Relaxed surfaces of SnRhF7 (Pnna)

Miller indices refer to the conventional cell with roughly a = 9.9 Å, b = 4.7 Å, c = 11.3 Å. A slab's termination, or an adsorbate's site, needn't be the most stable one. Unless it was free, the lattice is the bulk crystal's, which may come from another functional.

A (001) slab (28 F, 4 Rh and 4 Sn atoms), relaxed in r2SCAN:
36
Lattice="4.6974 0 0 0 9.8726 0 0 0 25.6132" pbc="T T F"
F 1.2 6.663 7.27
F 3.491 5.741 8.52
F 1.069 4.066 8.609
Rh 2.311 7.345 8.609
F 1.149 8.948 8.603
F 3.611 0.624 8.678
Sn 4.683 4.86 9.919
F 3.506 3.186 10.02
F 1.249 6.533 9.992
F 3.563 8.133 10.04
F 1.154 1.621 10.067
Sn 4.688 9.8 10.069
F 3.66 5.661 11.278
Rh 2.336 2.435 11.449
F 1.181 4.044 11.39
F 1.117 9.073 11.391
F 3.503 0.826 11.482
F 1.164 1.626 12.829
F 3.513 3.31 12.784
F 1.154 4.111 14.131
F 3.529 0.892 14.223
Rh 4.684 2.502 14.165
F 3.466 5.736 14.222
F 1.311 9.148 14.336
F 3.503 3.316 15.546
Sn 2.339 5.009 15.544
F 1.157 1.751 15.593
F 1.214 6.676 15.573
F 3.597 8.276 15.622
Sn 2.334 0.076 15.694
F 1.262 4.312 16.935
F 3.417 0.871 17.004
F 3.498 5.861 17.01
Rh 4.659 7.464 17.005
F 1.143 9.068 17.093
F 3.548 8.146 18.344

A (001) slab with CO added as an adsorbate (1 C, 56 F, 1 O, 8 Rh and 8 Sn atoms), relaxed in r2SCAN with the first 48 atoms held:
74
Lattice="9.3948 0 0 0 9.8726 0 0 0 25.6132" pbc="T T F"
F 1.2 6.663 6.02
F 5.897 6.663 6.02
F 3.491 5.741 7.27
F 8.189 5.741 7.27
F 3.611 0.624 7.428
F 8.308 0.624 7.428
F 1.069 4.066 7.359
F 5.766 4.066 7.359
Rh 2.311 7.345 7.359
Rh 7.008 7.345 7.359
F 1.149 8.948 7.353
F 5.846 8.948 7.353
Sn 4.683 4.86 8.669
Sn 9.381 4.86 8.669
F 1.249 6.533 8.742
F 5.946 6.533 8.742
F 1.154 1.621 8.817
F 5.852 1.621 8.817
F 3.506 3.186 8.77
F 8.203 3.186 8.77
F 3.563 8.133 8.79
F 8.26 8.133 8.79
Sn 4.688 9.8 8.819
Sn 9.385 9.8 8.819
F 3.66 5.661 10.028
F 8.358 5.661 10.028
F 1.181 4.044 10.14
F 5.878 4.044 10.14
F 1.117 9.073 10.141
F 5.815 9.073 10.141
F 3.503 0.826 10.232
F 8.201 0.826 10.232
Rh 2.336 2.435 10.199
Rh 7.033 2.435 10.199
F 3.513 3.31 11.534
F 8.21 3.31 11.534
F 1.164 1.626 11.579
F 5.861 1.626 11.579
Rh 4.684 2.502 12.915
Rh 9.382 2.502 12.915
F 1.154 4.111 12.881
F 5.852 4.111 12.881
F 3.529 0.892 12.973
F 8.227 0.892 12.973
F 3.466 5.736 12.972
F 8.164 5.736 12.972
F 1.311 9.148 13.086
F 6.009 9.148 13.086
F 5.856 1.74 14.329
F 1.155 1.751 14.347
F 3.506 3.31 14.303
F 8.208 3.328 14.299
Sn 2.344 4.994 14.287
Sn 7.037 5.013 14.291
F 5.909 6.68 14.32
Sn 7.052 0.048 14.447
Sn 2.332 0.079 14.44
F 1.209 6.661 14.364
F 3.576 8.265 14.374
F 8.281 8.311 14.417
F 1.286 4.287 15.693
F 5.963 4.332 15.693
Rh 4.656 7.462 15.744
F 3.402 0.868 15.764
F 8.068 0.925 15.764
F 3.5 5.847 15.755
F 8.196 5.857 15.777
F 5.809 9.073 15.841
Rh 0.023 7.423 15.858
F 1.141 9.078 15.859
F 3.53 8.128 17.088
F 8.204 8.19 17.078
C 0.96 6.659 17.25
O 1.443 6.213 18.165
